Relaxed structures from a DFT study of CHCHCCHCH adsorbed on Ni(111)

They can include metastable forms and reference structures, such as a clean host or a free molecule. Learned potentials proposed many of the starting structures, and made any amorphous part.

A slab (C5H4Ni64, net moment 37.2 μB), relaxed in rev-vdW-DF2 with the first 32 atoms held:
73
Lattice="9.8909 0 0 -4.9455 8.5658 0 0 0 22.5" pbc="T T F"
Ni 0 0 6
Ni 2.473 0 6
Ni 4.946 0 6
Ni 7.418 0 6
Ni -1.236 2.141 6
Ni 1.236 2.141 6
Ni 3.709 2.141 6
Ni 6.182 2.141 6
Ni -2.473 4.283 6
Ni 0 4.283 6
Ni 2.473 4.283 6
Ni 4.946 4.283 6
Ni -3.709 6.424 6
Ni -1.236 6.424 6
Ni 1.236 6.424 6
Ni 3.709 6.424 6
Ni 0 1.428 8.019
Ni 2.473 1.428 8.019
Ni 4.946 1.428 8.019
Ni 7.418 1.428 8.019
Ni -1.236 3.569 8.019
Ni 1.236 3.569 8.019
Ni 3.709 3.569 8.019
Ni 6.182 3.569 8.019
Ni -2.473 5.71 8.019
Ni 0 5.71 8.019
Ni 2.473 5.71 8.019
Ni 4.946 5.71 8.019
Ni -3.709 7.852 8.019
Ni -1.236 7.852 8.019
Ni 1.236 7.852 8.019
Ni 3.709 7.852 8.019
Ni 1.243 0.714 10.02
Ni 3.717 0.717 10.021
Ni 6.183 0.718 10.021
Ni 8.658 0.715 10.02
Ni 0.006 2.853 10.018
Ni 2.483 2.866 10.035
Ni 4.952 2.867 10.03
Ni 7.421 2.866 10.036
Ni -1.231 5.002 10.028
Ni 1.243 5.003 10.028
Ni 3.711 5.001 10.04
Ni 6.192 5.001 10.04
Ni -2.474 7.136 10.04
Ni 2.483 7.137 10.041
Ni 0.004 7.129 10.05
Ni 4.95 7.13 10.062
Ni 2.497 0.047 12.015
Ni 4.953 0.005 12.022
Ni 7.409 0.049 12.014
Ni 0.007 0.07 12.014
Ni -1.232 2.144 12.026
Ni 1.25 2.142 12.024
Ni 3.722 2.142 12.02
Ni 6.186 2.143 12.021
Ni 0.012 4.24 12
Ni 4.956 4.242 12.051
Ni -2.424 4.255 12.095
Ni 2.444 4.254 12.094
Ni -1.222 6.425 12.078
Ni 1.242 6.426 12.075
Ni -3.693 6.514 12.112
Ni 3.709 6.517 12.114
C 4.959 5.411 13.531
C 2.466 5.547 13.485
C -2.44 5.553 13.482
H 1.581 5.842 14.093
C 3.713 5.838 14.1
C 6.205 5.842 14.099
H -1.555 5.857 14.087
H 3.732 6.442 15.021
H -3.706 6.452 15.017

A slab (C5H4Ni64, net moment 37.6 μB), relaxed in rev-vdW-DF2 with the first 32 atoms held:
73
Lattice="9.8909 0 0 -4.9455 8.5658 0 0 0 22.5" pbc="T T F"
Ni 0 0 6
Ni 2.473 0 6
Ni 4.946 0 6
Ni 7.418 0 6
Ni -1.236 2.141 6
Ni 1.236 2.141 6
Ni 3.709 2.141 6
Ni 6.182 2.141 6
Ni -2.473 4.283 6
Ni 0 4.283 6
Ni 2.473 4.283 6
Ni 4.946 4.283 6
Ni -3.709 6.424 6
Ni -1.236 6.424 6
Ni 1.236 6.424 6
Ni 3.709 6.424 6
Ni 0 1.428 8.019
Ni 2.473 1.428 8.019
Ni 4.946 1.428 8.019
Ni 7.418 1.428 8.019
Ni -1.236 3.569 8.019
Ni 1.236 3.569 8.019
Ni 3.709 3.569 8.019
Ni 6.182 3.569 8.019
Ni -2.473 5.71 8.019
Ni 0 5.71 8.019
Ni 2.473 5.71 8.019
Ni 4.946 5.71 8.019
Ni -3.709 7.852 8.019
Ni -1.236 7.852 8.019
Ni 1.236 7.852 8.019
Ni 3.709 7.852 8.019
Ni 1.245 0.705 10.015
Ni 3.712 0.701 10.033
Ni 6.188 0.701 10.034
Ni 8.655 0.705 10.016
Ni 0.006 2.845 10.02
Ni 2.481 2.847 10.023
Ni 4.951 2.845 10.031
Ni 7.421 2.846 10.023
Ni -1.229 4.997 10.042
Ni 1.243 4.998 10.043
Ni 3.716 5.001 10.038
Ni 6.188 5 10.037
Ni -2.462 7.135 10.032
Ni 0.006 7.122 10.047
Ni 2.473 7.134 10.034
Ni 4.95 7.127 10.043
Ni 0.008 0.039 11.989
Ni -1.23 2.134 12.021
Ni 1.248 2.133 12.022
Ni 3.72 2.137 12.025
Ni 6.188 2.137 12.026
Ni 0.012 4.218 12.011
Ni 2.498 4.23 12.02
Ni 7.416 4.229 12.021
Ni 4.957 4.274 12.027
Ni 2.448 0.022 12.093
Ni 4.953 0.034 12.051
Ni 7.46 0.022 12.093
Ni -1.237 6.331 12.121
Ni 1.258 6.332 12.125
Ni -3.697 6.41 12.08
Ni 3.717 6.41 12.082
C -2.484 7.3 13.491
C 2.5 7.31 13.497
C 0.008 7.444 13.544
H -3.373 7.003 14.095
C -1.238 7.012 14.109
C 1.255 7.018 14.114
H 3.387 7.025 14.108
H -1.218 6.403 15.028
H 1.236 6.414 15.035
